Relaxed structures: Cmcm ScGe(010) on Fm-3m Pd(100)

1 cell of ScGe(010) on 2 of Pd(100), with [100] along [001]; the film is strained by +3.7% and −2.8% in the plane and +0.3% along its normal. The learned potential PET-MAD placed the film on the substrate, for up to three pairs of terminations. DFT then relaxed up to 6 Å on each side of the interface, with the rest of the substrate held and the rest of the film rigid, and the same atoms of each slab alone.

The strained slab of Cmcm ScGe(010) alone (6 Ge and 6 Sc atoms), relaxed in r2SCAN+rVV10:
12
Lattice="2.7557 2.7557 0 -2.7557 2.7557 0 0 0 25.6" pbc="T T F"
Sc -1.377 4.13 6.516
Ge 1.38 4.129 6.717
Ge 2.753 2.753 8.695
Sc -0.002 2.753 9.144
Sc 2.752 2.755 11.413
Ge -0.004 2.755 11.9
Ge 1.373 1.377 13.706
Sc 1.373 4.133 14.192
Sc 1.374 1.378 16.453
Ge 1.372 4.134 16.923
Ge -0.002 0.002 18.841
Sc -0.003 2.758 19.075
